Relaxed surfaces of Pd3AsS5 (P212121)

Miller indices refer to the conventional cell with roughly a = 16.8 Å, b = 5.7 Å, c = 7.2 Å. A slab's termination, or an adsorbate's site, needn't be the most stable one. Unless it was free, the lattice is the bulk crystal's, which may come from another functional.

A (001) slab with H added as an adsorbate (4 As, 1 H, 12 Pd and 20 S atoms), relaxed in RPBE with the first 18 atoms held:
37
Lattice="5.7412 0 0 0 16.8233 0 0 0 20.9591" pbc="T T F"
S 3.515 9.097 6.065
As 0.694 10.739 6.083
S 0.625 4.931 6.466
S 3.47 3.39 6.641
Pd 5.719 8.441 6.609
S 3.556 14.635 6.791
Pd 2.832 5.65 6.904
Pd 2.937 11.24 6.866
S 0.667 16.298 6.906
S 2.187 7.907 7.221
Pd 5.703 2.87 7.372
S 5.044 6.287 7.398
Pd 0.015 14.052 7.454
S 5.164 11.75 7.641
Pd 2.879 16.808 7.564
S 2.261 13.302 7.765
S 5.104 0.68 8.038
As 2.214 2.3 8.15
H 5.225 14.141 9.958
S 4.957 3.641 10.555
S 2.112 5.243 10.607
Pd 2.707 2.945 10.964
S 2.012 16.22 11.022
Pd 5.572 0.198 11.411
Pd 5.618 5.735 11.417
S 4.856 9.14 11.397
As 4.849 14.7 11.356
S 1.969 10.77 11.467
S 0.506 2.446 11.706
S 3.345 0.829 11.879
Pd 2.649 8.521 11.928
Pd 2.599 14.102 11.941
Pd 5.503 11.313 12.079
As 3.369 6.185 12.223
S 0.449 7.804 12.378
S 3.279 11.951 12.642
S 0.444 13.493 12.721

A (001) slab with H added as an adsorbate (4 As, 1 H, 12 Pd and 20 S atoms), relaxed in RPBE with the first 18 atoms held:
37
Lattice="5.7412 0 0 0 16.8233 0 0 0 20.9591" pbc="T T F"
S 3.515 9.097 6.065
As 0.694 10.739 6.083
S 0.625 4.931 6.466
S 3.47 3.39 6.641
Pd 5.719 8.441 6.609
S 3.556 14.635 6.791
Pd 2.832 5.65 6.904
Pd 2.937 11.24 6.866
S 0.667 16.298 6.906
S 2.187 7.907 7.221
Pd 5.703 2.87 7.372
S 5.044 6.287 7.398
Pd 0.015 14.052 7.454
S 5.164 11.75 7.641
Pd 2.879 16.808 7.564
S 2.261 13.302 7.765
S 5.104 0.68 8.038
As 2.214 2.3 8.15
As 5.12 14.528 10.339
S 2.268 16.151 10.479
S 5.171 3.469 10.912
S 2.273 4.989 10.946
Pd 0.049 16.818 10.999
S 2.229 10.552 11.124
Pd 2.873 13.96 11.133
Pd 2.922 2.729 11.255
S 5.105 8.944 11.314
Pd 0.014 11.187 11.63
S 3.577 0.482 11.671
Pd 0.119 5.559 11.745
S 0.724 2.123 11.887
Pd 2.876 8.436 11.942
S 0.64 13.446 11.861
S 3.551 11.913 12.062
As 3.612 6.159 12.344
S 0.695 7.756 12.511
H 3.198 5.592 13.711

A (001) slab (4 As, 12 Pd and 20 S atoms), relaxed in RPBE with the first 18 atoms held:
36
Lattice="5.7412 0 0 0 16.8233 0 0 0 20.9591" pbc="T T F"
S 3.515 9.097 6.065
As 0.694 10.739 6.083
S 0.625 4.931 6.466
S 3.47 3.39 6.641
Pd 5.719 8.441 6.609
S 3.556 14.635 6.791
Pd 2.832 5.65 6.904
Pd 2.937 11.24 6.866
S 0.667 16.298 6.906
S 2.187 7.907 7.221
Pd 5.703 2.87 7.372
S 5.044 6.287 7.398
Pd 0.015 14.052 7.454
S 5.164 11.75 7.641
Pd 2.879 16.808 7.564
S 2.261 13.302 7.765
S 5.104 0.68 8.038
As 2.214 2.3 8.15
As 5.066 14.517 10.337
S 2.214 16.135 10.441
S 5.117 3.516 10.672
S 2.276 5.073 10.779
Pd 5.731 0.01 10.916
Pd 2.868 2.768 10.983
S 2.155 10.539 11.063
Pd 2.813 13.949 11.115
S 5.039 8.918 11.22
S 3.518 0.527 11.564
Pd 0.049 5.582 11.559
Pd 5.684 11.17 11.565
S 0.669 2.193 11.66
Pd 2.829 8.379 11.826
S 0.58 13.428 11.849
S 3.477 11.884 12.011
As 3.546 6.079 12.342
S 0.626 7.721 12.368
